Relaxed crystal structures

Mg7Ga4 (P-6m2), relaxed in r2SCAN:
{"group": "P-6m2", "cell": {"a": 8.889, "c": 3.213}, "sites": [["Mg", "1a", 0, 0, 0], ["Mg", "3j", 0.5328, 0.4672, 0], ["Mg", "3k", 0.1881, 0.8119, 0.5], ["Ga", "1c", "1/3", "2/3", 0], ["Ga", "3k", 0.8349, 0.1651, 0.5]]}

MgCuAs (Pnma), relaxed in r2SCAN:
{"group": "Pnma", "cell": {"a": 6.742, "b": 3.953, "c": 7.301}, "sites": [["Mg", "4c", 0.0348, 0.25, 0.6857], ["Cu", "4c", 0.1148, 0.25, 0.0597], ["As", "4c", 0.747, 0.25, 0.1208]]}

MgNiAs (Pnma), relaxed in r2SCAN:
{"group": "Pnma", "cell": {"a": 6.459, "b": 3.987, "c": 6.967}, "sites": [["Mg", "4c", 0.006, 0.25, 0.6909], ["Ni", "4c", 0.1536, 0.25, 0.0652], ["As", "4c", 0.7809, 0.25, 0.1104]]}

Mg8CuAs6 (P31m), relaxed in r2SCAN:
{"group": "P31m", "cell": {"a": 7.279, "c": 6.707}, "sites": [["Cu", "1a", 0, 0, 0.65], ["Mg", "2b", "1/3", "2/3", 0.6944], ["Mg", "3c", 0.3272, 0, 0.0443], ["Mg", "3c", 0.6735, 0, 0.409], ["As", "1a", 0, 0, 0.2693], ["As", "2b", "1/3", "2/3", 0.2786], ["As", "3c", 0.6859, 0, 0.8084]]}

Mg3GePo4 (Pm-3m), relaxed in r2SCAN:
{"group": "Pm-3m", "cell": {"a": 6.137}, "sites": [["Ge", "1a", 0, 0, 0], ["Mg", "3c", 0, 0.5, 0.5], ["Po", "3d", 0.5, 0, 0], ["Po", "1b", 0.5, 0.5, 0.5]]}

Mg5Cu2As4 (P-4m2), relaxed in r2SCAN:
{"group": "P-4m2", "cell": {"a": 3.91, "c": 13.325}, "sites": [["Cu", "1a", 0, 0, 0], ["Cu", "1b", 0.5, 0.5, 0], ["Mg", "1d", 0, 0, 0.5], ["Mg", "2g", 0, 0.5, 0.8407], ["Mg", "2g", 0, 0.5, 0.3171], ["As", "2g", 0, 0.5, 0.1194], ["As", "2g", 0, 0.5, 0.6374]]}

Cu2Sb (P4/nmm), relaxed in r2SCAN:
{"group": "P4/nmm", "origin": 2, "cell": {"a": 3.999, "c": 6.056}, "sites": [["Cu", "2a", 0.75, 0.25, 0], ["Cu", "2c", 0.25, 0.25, 0.2655], ["Sb", "2c", 0.25, 0.25, 0.7018]]}
